Relaxed surfaces of NiNbO4 (C2/m)

Miller indices refer to the conventional cell with roughly a = 12.7 Å, b = 3.9 Å, c = 6.6 Å, beta = 108.9°. A slab's termination, or an adsorbate's site, needn't be the most stable one. Unless it was free, the lattice is the bulk crystal's, which may come from another functional.

A (40-1) slab (12 Nb, 12 Ni and 48 O atoms, net moment 0.1 μB), relaxed in r2SCAN:
72
Lattice="7.8073 0 0 1.9502 12.3544 0 0 0 22.919" pbc="T T F"
O 7.851 3.471 7.422
O 2.007 1.437 7.474
O 5.866 1.447 7.478
O 3.931 3.452 7.455
Nb 7.709 1.383 7.919
Nb 3.815 1.35 7.979
O 3.965 9.741 8.111
O 7.77 9.747 8.121
O 1.977 11.944 8.094
O 5.882 11.894 8.162
Ni 1.97 10.148 8.445
Ni 5.877 10.085 8.433
O 3.904 6.131 8.491
O 7.825 6.123 8.487
Ni 3.912 7.974 8.478
Ni 7.815 7.967 8.472
O 1.962 8.225 8.673
O 5.859 8.208 8.674
Nb 3.906 4.385 8.989
Nb 7.834 4.382 8.978
O 5.863 4.256 9.548
O 7.785 2.126 9.613
O 1.958 4.277 9.572
O 3.863 2.152 9.667
O 3.914 8.12 10.447
O 7.806 8.128 10.446
O 1.956 10.218 10.391
O 5.855 10.212 10.384
Nb 1.952 8.019 10.879
Nb 5.863 8.005 10.898
O 7.767 4.119 11.193
O 3.957 4.162 11.225
O 5.877 6.238 11.239
O 1.943 6.264 11.269
Ni 5.869 4.41 11.411
Ni 3.89 2.306 11.508
Ni 7.803 2.255 11.451
Ni 1.956 4.461 11.468
O 3.883 0.478 11.68
O 7.817 0.451 11.65
O 1.993 2.596 11.726
O 5.803 2.554 11.694
Nb 1.951 11.052 12.04
Nb 5.847 11.065 12.021
O 1.947 8.852 12.528
O 5.855 8.858 12.535
O 3.904 10.942 12.474
O 7.796 10.95 12.472
O 7.801 2.439 13.347
O 1.974 4.59 13.306
O 5.897 4.564 13.252
O 3.896 2.46 13.371
Nb 1.926 2.334 13.941
Nb 5.854 2.331 13.93
O 1.941 10.846 14.246
O 5.851 10.863 14.245
O 1.934 0.593 14.432
O 5.856 0.585 14.428
Ni 3.895 11.103 14.447
Ni 7.798 11.096 14.441
Ni 1.933 8.922 14.474
Ni 5.833 8.985 14.486
O 1.925 7.126 14.825
O 5.828 7.176 14.757
O 3.94 9.323 14.798
O 7.745 9.329 14.808
Nb 5.944 5.366 14.94
Nb 2.05 5.333 15
O 3.894 5.268 15.441
O 7.752 5.279 15.445
O 1.908 3.245 15.497
O 5.829 3.264 15.464

A (40-1) slab with OH added as an adsorbate (1 H, 12 Nb, 12 Ni and 49 O atoms, net moment 0.9 μB), relaxed in r2SCAN with the first 38 atoms held:
74
Lattice="7.8073 0 0 1.9502 12.3544 0 0 0 22.919" pbc="T T F"
O 2.007 1.437 6.224
O 5.866 1.447 6.228
O 3.931 3.452 6.205
O 7.851 3.471 6.172
Nb 3.815 1.35 6.729
Nb 7.709 1.383 6.669
O 1.977 11.944 6.844
O 3.965 9.741 6.861
O 7.77 9.747 6.871
O 5.882 11.894 6.912
O 3.904 6.131 7.241
O 7.825 6.123 7.237
Ni 3.912 7.974 7.228
Ni 7.815 7.967 7.222
Ni 1.97 10.148 7.195
Ni 5.877 10.085 7.183
O 1.962 8.225 7.423
O 5.859 8.208 7.424
Nb 3.906 4.385 7.739
Nb 7.834 4.382 7.728
O 1.958 4.277 8.322
O 5.863 4.256 8.298
O 7.785 2.126 8.363
O 3.863 2.152 8.417
O 1.956 10.218 9.141
O 5.855 10.212 9.134
O 3.914 8.12 9.197
O 7.806 8.128 9.196
Nb 1.952 8.019 9.629
Nb 5.863 8.005 9.648
O 7.767 4.119 9.943
O 3.957 4.162 9.975
O 5.877 6.238 9.989
O 1.943 6.264 10.019
Ni 7.803 2.255 10.201
Ni 5.869 4.41 10.161
Ni 1.956 4.461 10.218
Ni 3.89 2.306 10.258
O 3.863 0.478 10.436
O 7.839 0.452 10.402
O 5.8 2.549 10.439
O 1.996 2.599 10.47
Nb 1.961 11.052 10.797
Nb 5.84 11.064 10.788
O 7.799 10.955 11.168
O 5.861 8.849 11.28
O 1.945 8.851 11.276
O 3.903 10.943 11.341
O 5.893 4.557 12
O 7.797 2.447 12.088
O 3.899 2.475 12.116
O 1.971 4.598 12.051
Nb 5.852 2.312 12.678
Nb 1.925 2.364 12.685
O 1.876 10.818 12.98
O 5.917 10.821 12.971
O 1.942 0.626 13.146
O 5.847 0.563 13.139
Ni 1.946 8.952 13.219
Ni 5.802 8.955 13.217
Ni 7.798 11.048 13.161
Ni 3.898 11.128 13.308
O 1.946 7.163 13.53
O 5.794 7.152 13.48
O 3.9 9.279 13.523
O 7.797 9.284 13.56
Nb 2.045 5.361 13.74
Nb 5.939 5.352 13.687
O 1.901 3.275 14.246
O 5.831 3.253 14.212
O 3.876 5.27 14.187
O 7.757 5.303 14.179
O 3.899 11.257 15.082
H 3.88 12.21 15.255

A (40-1) slab with OH added as an adsorbate (1 H, 12 Nb, 12 Ni and 49 O atoms, net moment 1.2 μB), relaxed in r2SCAN with the first 38 atoms held:
74
Lattice="7.8073 0 0 1.9502 12.3544 0 0 0 22.919" pbc="T T F"
O 2.007 1.437 6.224
O 5.866 1.447 6.228
O 3.931 3.452 6.205
O 7.851 3.471 6.172
Nb 3.815 1.35 6.729
Nb 7.709 1.383 6.669
O 1.977 11.944 6.844
O 3.965 9.741 6.861
O 7.77 9.747 6.871
O 5.882 11.894 6.912
O 3.904 6.131 7.241
O 7.825 6.123 7.237
Ni 3.912 7.974 7.228
Ni 7.815 7.967 7.222
Ni 1.97 10.148 7.195
Ni 5.877 10.085 7.183
O 1.962 8.225 7.423
O 5.859 8.208 7.424
Nb 3.906 4.385 7.739
Nb 7.834 4.382 7.728
O 1.958 4.277 8.322
O 5.863 4.256 8.298
O 7.785 2.126 8.363
O 3.863 2.152 8.417
O 1.956 10.218 9.141
O 5.855 10.212 9.134
O 3.914 8.12 9.197
O 7.806 8.128 9.196
Nb 1.952 8.019 9.629
Nb 5.863 8.005 9.648
O 7.767 4.119 9.943
O 3.957 4.162 9.975
O 5.877 6.238 9.989
O 1.943 6.264 10.019
Ni 7.803 2.255 10.201
Ni 5.869 4.41 10.161
Ni 1.956 4.461 10.218
Ni 3.89 2.306 10.258
O 3.889 0.487 10.407
O 7.813 0.454 10.376
O 5.803 2.55 10.421
O 1.998 2.589 10.442
Nb 1.951 11.059 10.78
Nb 5.853 11.077 10.765
O 3.908 10.951 11.22
O 7.8 10.966 11.216
O 1.953 8.876 11.27
O 5.858 8.881 11.274
O 5.887 4.523 11.964
O 3.914 2.447 12.105
O 7.781 2.419 12.072
O 1.943 4.494 12.086
Nb 5.855 2.338 12.686
Nb 1.926 2.432 12.681
O 1.945 10.858 12.991
O 5.86 10.888 12.984
O 1.936 0.625 13.114
O 5.858 0.584 13.197
Ni 1.965 8.961 13.208
Ni 5.839 9.013 13.21
Ni 7.806 11.111 13.189
Ni 3.898 11.157 13.176
O 5.815 7.229 13.421
O 1.984 7.187 13.499
O 7.775 9.339 13.542
Nb 5.951 5.413 13.624
O 3.928 9.373 13.55
Nb 2.131 5.436 14.015
O 7.693 5.327 14.137
O 5.845 3.286 14.197
O 3.99 5.313 14.169
O 1.941 3.261 14.256
O 1.89 5.579 15.9
H 1.004 5.472 16.257

A (40-1) slab (12 Nb, 12 Ni and 48 O atoms), relaxed in HSE06+D4 with the first 38 atoms held:
72
Lattice="7.8073 0 0 1.9502 12.3544 0 0 0 22.919" pbc="T T F"
O 2.007 1.437 6.224
O 5.866 1.447 6.228
O 3.931 3.452 6.205
O 7.851 3.471 6.172
Nb 3.815 1.35 6.729
Nb 7.709 1.383 6.669
O 1.977 11.944 6.844
O 3.965 9.741 6.861
O 7.77 9.747 6.871
O 5.882 11.894 6.912
O 3.904 6.131 7.241
O 7.825 6.123 7.237
Ni 3.912 7.974 7.228
Ni 7.815 7.967 7.222
Ni 1.97 10.148 7.195
Ni 5.877 10.085 7.183
O 1.962 8.225 7.423
O 5.859 8.208 7.424
Nb 3.906 4.385 7.739
Nb 7.834 4.382 7.728
O 1.958 4.277 8.322
O 5.863 4.256 8.298
O 7.785 2.126 8.363
O 3.863 2.152 8.417
O 1.956 10.218 9.141
O 5.855 10.212 9.134
O 3.914 8.12 9.197
O 7.806 8.128 9.196
Nb 1.952 8.019 9.629
Nb 5.863 8.005 9.648
O 7.767 4.119 9.943
O 3.957 4.162 9.975
O 5.877 6.238 9.989
O 1.943 6.264 10.019
Ni 7.803 2.255 10.201
Ni 5.869 4.41 10.161
Ni 1.956 4.461 10.218
Ni 3.89 2.306 10.258
O 3.889 0.495 10.411
O 7.809 0.455 10.385
O 5.759 2.571 10.434
O 2.043 2.587 10.471
Nb 5.848 11.07 10.736
Nb 1.948 11.053 10.764
O 1.943 8.858 11.243
O 3.914 10.959 11.167
O 7.784 10.97 11.186
O 5.858 8.874 11.253
O 1.984 4.568 12.036
O 5.898 4.558 11.972
O 7.803 2.441 12.066
O 3.898 2.451 12.095
Nb 1.921 2.317 12.67
Nb 5.859 2.341 12.673
O 1.954 10.89 12.928
O 5.835 10.888 12.961
O 1.931 0.594 13.135
Ni 3.89 11.091 13.14
O 5.86 0.618 13.162
Ni 1.924 8.897 13.19
Ni 5.833 9.044 13.223
Ni 7.803 11.112 13.15
O 5.836 7.198 13.478
O 3.986 9.342 13.494
O 7.691 9.361 13.509
Nb 5.961 5.407 13.644
O 1.916 7.058 13.589
Nb 2.088 5.31 13.727
O 3.908 5.254 14.144
O 7.722 5.269 14.148
O 1.903 3.217 14.211
O 5.827 3.278 14.174

A (40-1) slab with OH added as an adsorbate (1 H, 12 Nb, 12 Ni and 49 O atoms, net moment 1 μB), relaxed in HSE06+D4 with the first 38 atoms held:
74
Lattice="7.8073 0 0 1.9502 12.3544 0 0 0 22.919" pbc="T T F"
O 2.007 1.437 6.224
O 5.866 1.447 6.228
O 3.931 3.452 6.205
O 7.851 3.471 6.172
Nb 3.815 1.35 6.729
Nb 7.709 1.383 6.669
O 1.977 11.944 6.844
O 3.965 9.741 6.861
O 7.77 9.747 6.871
O 5.882 11.894 6.912
O 3.904 6.131 7.241
O 7.825 6.123 7.237
Ni 3.912 7.974 7.228
Ni 7.815 7.967 7.222
Ni 1.97 10.148 7.195
Ni 5.877 10.085 7.183
O 1.962 8.225 7.423
O 5.859 8.208 7.424
Nb 3.906 4.385 7.739
Nb 7.834 4.382 7.728
O 1.958 4.277 8.322
O 5.863 4.256 8.298
O 7.785 2.126 8.363
O 3.863 2.152 8.417
O 1.956 10.218 9.141
O 5.855 10.212 9.134
O 3.914 8.12 9.197
O 7.806 8.128 9.196
Nb 1.952 8.019 9.629
Nb 5.863 8.005 9.648
O 7.767 4.119 9.943
O 3.957 4.162 9.975
O 5.877 6.238 9.989
O 1.943 6.264 10.019
Ni 7.803 2.255 10.201
Ni 5.869 4.41 10.161
Ni 1.956 4.461 10.218
Ni 3.89 2.306 10.258
O 3.876 0.494 10.423
O 7.834 0.456 10.391
O 5.757 2.563 10.434
O 2.042 2.597 10.475
Nb 1.973 11.052 10.761
Nb 5.852 11.071 10.756
O 7.802 10.973 11.101
O 1.968 8.862 11.249
O 5.861 8.852 11.253
O 3.917 10.983 11.301
O 1.969 4.609 12.027
O 5.889 4.553 11.971
O 7.79 2.448 12.065
O 3.899 2.474 12.092
Nb 5.85 2.297 12.665
Nb 1.915 2.384 12.676
O 1.858 10.814 12.934
O 5.955 10.779 12.933
O 5.837 0.569 13.108
O 1.943 0.677 13.143
Ni 7.814 11.011 13.104
Ni 5.738 8.943 13.19
Ni 1.949 8.98 13.199
Ni 3.898 11.169 13.29
O 5.722 7.136 13.438
O 1.947 7.176 13.503
O 3.904 9.307 13.489
O 7.878 9.264 13.502
Nb 5.933 5.359 13.645
Nb 2.053 5.392 13.699
O 3.845 5.269 14.138
O 7.715 5.332 14.114
O 1.872 3.314 14.207
O 5.814 3.259 14.168
O 3.888 11.278 15.063
H 3.877 12.221 15.258

A (40-1) slab (6 Nb, 6 Ni and 24 O atoms, net moment 4.8 μB), relaxed in RPBE:
36
Lattice="3.8829 0 0 1.9415 12.7571 0 0 0 23.1412" pbc="T T F"
O 3.883 2.314 7.488
O 1.941 4.421 7.499
Nb 3.883 4.516 8.016
O 1.941 8.596 8.149
O 3.883 6.338 8.199
O 1.941 12.351 8.449
Ni 3.883 8.192 8.492
Ni 1.941 10.433 8.491
O 3.883 10.117 8.721
Nb 3.883 1.336 8.998
O 1.941 1.458 9.635
O 3.883 3.74 9.704
O 3.883 8.093 10.49
O 1.941 10.278 10.526
Nb 3.883 10.39 11.011
O 3.883 1.655 11.308
O 3.883 12.166 11.372
Ni 1.941 1.292 11.556
Ni 3.883 3.572 11.585
O 1.941 3.209 11.833
O 3.883 5.455 11.769
Nb 3.883 7.231 12.13
O 1.941 7.343 12.615
O 3.883 9.528 12.651
O 1.941 1.123 13.437
O 3.883 3.406 13.506
Nb 1.941 3.527 14.143
O 3.883 7.504 14.42
Ni 3.883 9.429 14.649
O 1.941 5.27 14.692
Ni 1.941 7.188 14.65
O 3.883 11.283 14.942
O 1.941 9.025 14.992
Nb 1.941 0.348 15.125
O 3.883 0.443 15.643
O 1.941 2.55 15.653

A (40-1) slab with N added as an adsorbate (1 N, 12 Nb, 12 Ni and 48 O atoms, net moment 10 μB), relaxed in RPBE with the first 44 atoms held:
73
Lattice="7.7658 0 0 1.9415 12.7571 0 0 0 23.1412" pbc="T T F"
O 3.883 2.314 6.238
O 7.766 2.314 6.238
O 1.941 4.421 6.249
O 5.824 4.421 6.249
Nb 3.883 4.516 6.766
Nb 7.766 4.516 6.766
O 3.883 6.338 6.949
O 7.766 6.338 6.949
O 1.941 8.596 6.899
O 5.824 8.596 6.899
Ni 3.883 8.192 7.242
Ni 7.766 8.192 7.242
Ni 1.941 10.433 7.241
Ni 5.824 10.433 7.241
O 1.941 12.351 7.199
O 5.824 12.351 7.199
O 3.883 10.117 7.471
O 7.766 10.117 7.471
Nb 3.883 1.336 7.748
Nb 7.766 1.336 7.748
O 1.941 1.458 8.385
O 5.824 1.458 8.385
O 3.883 3.74 8.454
O 7.766 3.74 8.454
O 3.883 8.093 9.24
O 7.766 8.093 9.24
O 1.941 10.278 9.276
O 5.824 10.278 9.276
Nb 3.883 10.39 9.761
Nb 7.766 10.39 9.761
O 3.883 1.655 10.058
O 7.766 1.655 10.058
O 3.883 12.166 10.122
O 7.766 12.166 10.122
Ni 1.941 1.292 10.306
Ni 5.824 1.292 10.306
Ni 3.883 3.572 10.335
Ni 7.766 3.572 10.335
O 3.883 5.455 10.519
O 7.766 5.455 10.519
O 1.941 3.209 10.583
O 5.824 3.209 10.583
Nb 3.883 7.231 10.88
Nb 7.766 7.231 10.88
O 1.939 7.303 11.396
O 5.825 7.303 11.398
O 3.883 9.511 11.399
O 7.765 9.511 11.399
O 1.947 1.123 12.22
O 5.86 1.123 12.229
O 7.765 3.368 12.249
O 3.866 3.901 12.228
Nb 1.831 3.449 13.117
Nb 5.931 3.443 13.124
N 3.884 2.922 13.174
O 3.875 7.433 13.195
O 7.762 7.46 13.19
Ni 1.923 7.125 13.443
Ni 5.829 7.111 13.443
Ni 3.88 9.361 13.402
Ni 7.738 9.375 13.399
O 1.843 5.2 13.67
O 5.909 5.198 13.666
O 1.941 8.976 13.741
O 5.81 8.959 13.746
O 3.917 11.217 13.671
O 7.672 11.218 13.669
Nb 1.992 0.276 13.894
Nb 5.886 0.269 13.899
O 7.729 0.212 14.403
O 3.837 0.415 14.447
O 1.593 2.395 14.565
O 6.134 2.411 14.586

A (40-1) slab with N added as an adsorbate (1 N, 12 Nb, 12 Ni and 48 O atoms, net moment 7.4 μB), relaxed in RPBE with the first 44 atoms held:
73
Lattice="7.7658 0 0 1.9415 12.7571 0 0 0 23.1412" pbc="T T F"
O 3.883 2.314 6.238
O 7.766 2.314 6.238
O 1.941 4.421 6.249
O 5.824 4.421 6.249
Nb 3.883 4.516 6.766
Nb 7.766 4.516 6.766
O 3.883 6.338 6.949
O 7.766 6.338 6.949
O 1.941 8.596 6.899
O 5.824 8.596 6.899
Ni 3.883 8.192 7.242
Ni 7.766 8.192 7.242
Ni 1.941 10.433 7.241
Ni 5.824 10.433 7.241
O 1.941 12.351 7.199
O 5.824 12.351 7.199
O 3.883 10.117 7.471
O 7.766 10.117 7.471
Nb 3.883 1.336 7.748
Nb 7.766 1.336 7.748
O 1.941 1.458 8.385
O 5.824 1.458 8.385
O 3.883 3.74 8.454
O 7.766 3.74 8.454
O 3.883 8.093 9.24
O 7.766 8.093 9.24
O 1.941 10.278 9.276
O 5.824 10.278 9.276
Nb 3.883 10.39 9.761
Nb 7.766 10.39 9.761
O 3.883 1.655 10.058
O 7.766 1.655 10.058
O 3.883 12.166 10.122
O 7.766 12.166 10.122
Ni 1.941 1.292 10.306
Ni 5.824 1.292 10.306
Ni 3.883 3.572 10.335
Ni 7.766 3.572 10.335
O 3.883 5.455 10.519
O 7.766 5.455 10.519
O 1.941 3.209 10.583
O 5.824 3.209 10.583
Nb 3.883 7.231 10.88
Nb 7.766 7.231 10.88
O 1.942 7.33 11.427
O 5.823 7.418 11.367
O 7.872 9.542 11.424
O 3.771 9.552 11.428
O 1.932 1.115 12.188
O 5.8 1.132 12.19
O 3.889 3.371 12.266
O 7.773 3.372 12.255
Nb 1.95 3.433 12.903
Nb 5.839 3.478 12.882
O 3.931 7.542 13.145
O 7.718 7.538 13.147
Ni 4.308 9.454 13.243
Ni 7.384 9.445 13.25
O 5.839 5.237 13.402
O 1.953 5.145 13.482
Ni 1.974 7.092 13.49
Ni 5.836 7.13 13.451
O 4.113 11.262 13.588
O 7.612 11.254 13.568
Nb 1.913 0.315 13.861
Nb 5.759 0.316 13.857
O 5.836 8.903 14.127
O 0.042 0.273 14.359
O 3.94 0.452 14.436
O 1.946 2.434 14.425
O 5.894 2.51 14.403
N 1.998 7.459 15.204
O 2.657 7.021 16.058

A (40-1) slab with H added as an adsorbate (1 H, 12 Nb, 12 Ni and 48 O atoms, net moment 10.3 μB), relaxed in RPBE with the first 44 atoms held:
73
Lattice="7.7658 0 0 1.9415 12.7571 0 0 0 23.1412" pbc="T T F"
O 3.883 2.314 6.238
O 7.766 2.314 6.238
O 1.941 4.421 6.249
O 5.824 4.421 6.249
Nb 3.883 4.516 6.766
Nb 7.766 4.516 6.766
O 3.883 6.338 6.949
O 7.766 6.338 6.949
O 1.941 8.596 6.899
O 5.824 8.596 6.899
Ni 3.883 8.192 7.242
Ni 7.766 8.192 7.242
Ni 1.941 10.433 7.241
Ni 5.824 10.433 7.241
O 1.941 12.351 7.199
O 5.824 12.351 7.199
O 3.883 10.117 7.471
O 7.766 10.117 7.471
Nb 3.883 1.336 7.748
Nb 7.766 1.336 7.748
O 1.941 1.458 8.385
O 5.824 1.458 8.385
O 3.883 3.74 8.454
O 7.766 3.74 8.454
O 3.883 8.093 9.24
O 7.766 8.093 9.24
O 1.941 10.278 9.276
O 5.824 10.278 9.276
Nb 3.883 10.39 9.761
Nb 7.766 10.39 9.761
O 3.883 1.655 10.058
O 7.766 1.655 10.058
O 3.883 12.166 10.122
O 7.766 12.166 10.122
Ni 1.941 1.292 10.306
Ni 5.824 1.292 10.306
Ni 3.883 3.572 10.335
Ni 7.766 3.572 10.335
O 3.883 5.455 10.519
O 7.766 5.455 10.519
O 1.941 3.209 10.583
O 5.824 3.209 10.583
Nb 3.883 7.231 10.88
Nb 7.766 7.231 10.88
O 1.943 7.34 11.369
O 5.825 7.346 11.353
O 3.882 9.539 11.408
O 7.768 9.559 11.424
O 5.794 1.008 12.242
O 1.912 1.104 12.202
O 3.905 3.392 12.264
O 7.757 3.398 12.274
Nb 5.834 3.575 12.845
Nb 1.957 3.508 12.884
O 3.898 7.498 13.174
O 7.757 7.465 13.159
O 1.959 5.231 13.435
O 5.819 5.276 13.405
Ni 1.953 7.168 13.401
Ni 5.825 7.224 13.392
Ni 3.891 9.43 13.406
Ni 7.791 9.374 13.443
O 3.858 11.307 13.73
O 1.944 9.02 13.766
O 5.841 9.049 13.764
Nb 1.877 0.368 13.888
Nb 5.771 0.57 13.977
O 8.041 11.224 14.074
H 8.997 11.171 14.268
O 3.95 0.393 14.422
O 2.009 2.522 14.408
O 5.844 2.557 14.412
O 7.789 0.485 14.461

A (40-1) slab with H added as an adsorbate (1 H, 12 Nb, 12 Ni and 48 O atoms, net moment 10.5 μB), relaxed in RPBE with the first 44 atoms held:
73
Lattice="7.7658 0 0 1.9415 12.7571 0 0 0 23.1412" pbc="T T F"
O 3.883 2.314 6.238
O 7.766 2.314 6.238
O 1.941 4.421 6.249
O 5.824 4.421 6.249
Nb 3.883 4.516 6.766
Nb 7.766 4.516 6.766
O 3.883 6.338 6.949
O 7.766 6.338 6.949
O 1.941 8.596 6.899
O 5.824 8.596 6.899
Ni 3.883 8.192 7.242
Ni 7.766 8.192 7.242
Ni 1.941 10.433 7.241
Ni 5.824 10.433 7.241
O 1.941 12.351 7.199
O 5.824 12.351 7.199
O 3.883 10.117 7.471
O 7.766 10.117 7.471
Nb 3.883 1.336 7.748
Nb 7.766 1.336 7.748
O 1.941 1.458 8.385
O 5.824 1.458 8.385
O 3.883 3.74 8.454
O 7.766 3.74 8.454
O 3.883 8.093 9.24
O 7.766 8.093 9.24
O 1.941 10.278 9.276
O 5.824 10.278 9.276
Nb 3.883 10.39 9.761
Nb 7.766 10.39 9.761
O 3.883 1.655 10.058
O 7.766 1.655 10.058
O 3.883 12.166 10.122
O 7.766 12.166 10.122
Ni 1.941 1.292 10.306
Ni 5.824 1.292 10.306
Ni 3.883 3.572 10.335
Ni 7.766 3.572 10.335
O 3.883 5.455 10.519
O 7.766 5.455 10.519
O 1.941 3.209 10.583
O 5.824 3.209 10.583
Nb 3.883 7.231 10.88
Nb 7.766 7.231 10.88
O 1.94 7.362 11.329
O 5.823 7.366 11.4
O 3.896 9.536 11.405
O 7.751 9.535 11.405
O 1.957 1.127 12.193
O 5.847 1.119 12.195
O 3.88 3.392 12.255
O 7.763 3.392 12.261
Nb 1.936 3.513 12.888
Nb 5.815 3.48 12.9
O 3.84 7.483 13.162
O 7.799 7.48 13.163
O 1.94 5.258 13.42
Ni 5.818 7.107 13.406
Ni 1.937 7.167 13.361
Ni 3.756 9.445 13.371
Ni 7.872 9.436 13.376
O 5.818 5.204 13.479
O 1.932 9.013 13.717
O 3.775 11.302 13.708
O 7.836 11.287 13.714
O 5.818 9.149 13.826
Nb 1.982 0.362 13.887
Nb 5.888 0.354 13.891
O 3.85 0.395 14.411
O 7.737 0.488 14.44
O 1.935 2.548 14.412
O 5.778 2.514 14.424
H 5.817 9.382 14.773

A (40-1) slab with OH added as an adsorbate (1 H, 12 Nb, 12 Ni and 49 O atoms, net moment 8.5 μB), relaxed in RPBE with the first 44 atoms held:
74
Lattice="7.7658 0 0 1.9415 12.7571 0 0 0 23.1412" pbc="T T F"
O 3.883 2.314 6.238
O 7.766 2.314 6.238
O 1.941 4.421 6.249
O 5.824 4.421 6.249
Nb 3.883 4.516 6.766
Nb 7.766 4.516 6.766
O 3.883 6.338 6.949
O 7.766 6.338 6.949
O 1.941 8.596 6.899
O 5.824 8.596 6.899
Ni 3.883 8.192 7.242
Ni 7.766 8.192 7.242
Ni 1.941 10.433 7.241
Ni 5.824 10.433 7.241
O 1.941 12.351 7.199
O 5.824 12.351 7.199
O 3.883 10.117 7.471
O 7.766 10.117 7.471
Nb 3.883 1.336 7.748
Nb 7.766 1.336 7.748
O 1.941 1.458 8.385
O 5.824 1.458 8.385
O 3.883 3.74 8.454
O 7.766 3.74 8.454
O 3.883 8.093 9.24
O 7.766 8.093 9.24
O 1.941 10.278 9.276
O 5.824 10.278 9.276
Nb 3.883 10.39 9.761
Nb 7.766 10.39 9.761
O 3.883 1.655 10.058
O 7.766 1.655 10.058
O 3.883 12.166 10.122
O 7.766 12.166 10.122
Ni 1.941 1.292 10.306
Ni 5.824 1.292 10.306
Ni 3.883 3.572 10.335
Ni 7.766 3.572 10.335
O 3.883 5.455 10.519
O 7.766 5.455 10.519
O 1.941 3.209 10.583
O 5.824 3.209 10.583
Nb 3.883 7.231 10.88
Nb 7.766 7.231 10.88
O 5.823 7.336 11.35
O 3.894 9.528 11.396
O 7.753 9.529 11.396
O 1.94 7.34 11.459
O 5.837 1.128 12.188
O 1.954 1.151 12.19
O 3.886 3.393 12.251
O 7.756 3.392 12.251
Nb 1.935 3.498 12.874
Nb 5.817 3.531 12.894
O 3.905 7.512 13.154
O 7.734 7.512 13.153
O 1.936 5.257 13.35
O 5.819 5.279 13.421
Ni 5.819 7.201 13.399
Ni 3.867 9.431 13.385
Ni 7.759 9.43 13.387
Ni 1.935 7.185 13.463
O 5.818 9.036 13.727
O 1.934 9.069 13.662
O 3.852 11.294 13.672
O 7.748 11.291 13.682
Nb 1.986 0.351 13.883
Nb 5.871 0.351 13.878
O 3.841 0.44 14.405
O 7.727 0.447 14.405
O 1.916 2.554 14.409
O 5.797 2.558 14.407
O 1.93 7.077 15.277
H 1.924 6.115 15.448

A (40-1) slab (6 Nb, 6 Ni and 24 O atoms, net moment 6 μB), relaxed in r2SCAN:
36
Lattice="3.8276 0 0 1.9138 12.4785 0 0 0 23.0113" pbc="T T F"
O 3.828 2.277 7.469
O 1.914 4.322 7.474
Nb 3.828 4.404 7.991
O 3.828 6.203 8.214
O 1.914 8.383 8.165
Ni 3.828 8.022 8.481
Ni 1.914 10.196 8.486
O 1.914 12.066 8.488
O 3.828 9.922 8.689
Nb 3.828 1.327 8.991
O 1.914 1.446 9.617
O 3.828 3.608 9.67
O 3.828 7.938 10.433
O 1.914 10.048 10.473
Nb 3.828 10.159 10.952
O 3.828 1.6 11.252
O 3.828 11.927 11.325
Ni 1.914 1.277 11.501
Ni 3.828 3.478 11.51
O 3.828 5.306 11.686
O 1.914 3.155 11.759
Nb 3.828 7.074 12.059
O 1.914 7.186 12.538
O 3.828 9.296 12.578
O 1.914 1.147 13.341
O 3.828 3.309 13.394
Nb 1.914 3.428 14.021
O 3.828 7.312 14.323
O 1.914 5.167 14.524
Ni 1.914 7.037 14.525
Ni 3.828 9.212 14.53
O 1.914 8.851 14.846
O 3.828 11.031 14.797
Nb 1.914 0.351 15.02
O 3.828 0.433 15.537
O 1.914 2.478 15.542

A (40-1) slab with O added as an adsorbate (12 Nb, 12 Ni and 49 O atoms, net moment 12 μB), relaxed in r2SCAN with the first 40 atoms held:
73
Lattice="7.6551 0 0 1.9138 12.4785 0 0 0 23.0113" pbc="T T F"
O 3.828 2.277 6.219
O 7.655 2.277 6.219
O 1.914 4.322 6.224
O 5.741 4.322 6.224
Nb 3.828 4.404 6.741
Nb 7.655 4.404 6.741
O 1.914 8.383 6.915
O 5.741 8.383 6.915
O 3.828 6.203 6.964
O 7.655 6.203 6.964
Ni 3.828 8.022 7.231
Ni 7.655 8.022 7.231
Ni 1.914 10.196 7.236
Ni 5.741 10.196 7.236
O 1.914 12.066 7.238
O 5.741 12.066 7.238
O 3.828 9.922 7.439
O 7.655 9.922 7.439
Nb 3.828 1.327 7.741
Nb 7.655 1.327 7.741
O 1.914 1.446 8.367
O 5.741 1.446 8.367
O 3.828 3.608 8.42
O 7.655 3.608 8.42
O 3.828 7.938 9.183
O 7.655 7.938 9.183
O 1.914 10.048 9.223
O 5.741 10.048 9.223
Nb 3.828 10.159 9.702
Nb 7.655 10.159 9.702
O 3.828 1.6 10.002
O 7.655 1.6 10.002
O 3.828 11.927 10.075
O 7.655 11.927 10.075
Ni 1.914 1.277 10.251
Ni 5.741 1.277 10.251
Ni 3.828 3.478 10.26
Ni 7.655 3.478 10.26
O 3.828 5.306 10.436
O 7.655 5.306 10.436
O 1.913 3.156 10.509
O 5.743 3.155 10.505
Nb 3.834 7.068 10.809
Nb 7.65 7.068 10.809
O 5.742 7.22 11.228
O 1.915 7.113 11.346
O 3.761 9.306 11.337
O 7.721 9.306 11.335
O 1.917 1.148 12.098
O 5.737 1.16 12.098
O 3.825 3.311 12.149
O 7.661 3.311 12.142
Nb 1.914 3.431 12.789
Nb 5.744 3.428 12.763
O 3.886 7.303 13.011
O 7.601 7.304 13.01
O 5.745 5.177 13.227
Ni 1.915 7.025 13.242
Ni 5.744 7.033 13.226
O 1.913 5.15 13.338
Ni 3.94 9.22 13.281
Ni 7.548 9.226 13.277
O 5.742 8.842 13.582
O 3.896 11.047 13.57
O 7.6 11.054 13.562
O 1.922 8.908 13.727
Nb 1.917 0.366 13.783
Nb 5.73 0.371 13.785
O 7.657 0.419 14.286
O 3.833 0.483 14.313
O 1.904 2.477 14.308
O 5.76 2.502 14.297
O 1.918 8.038 14.797
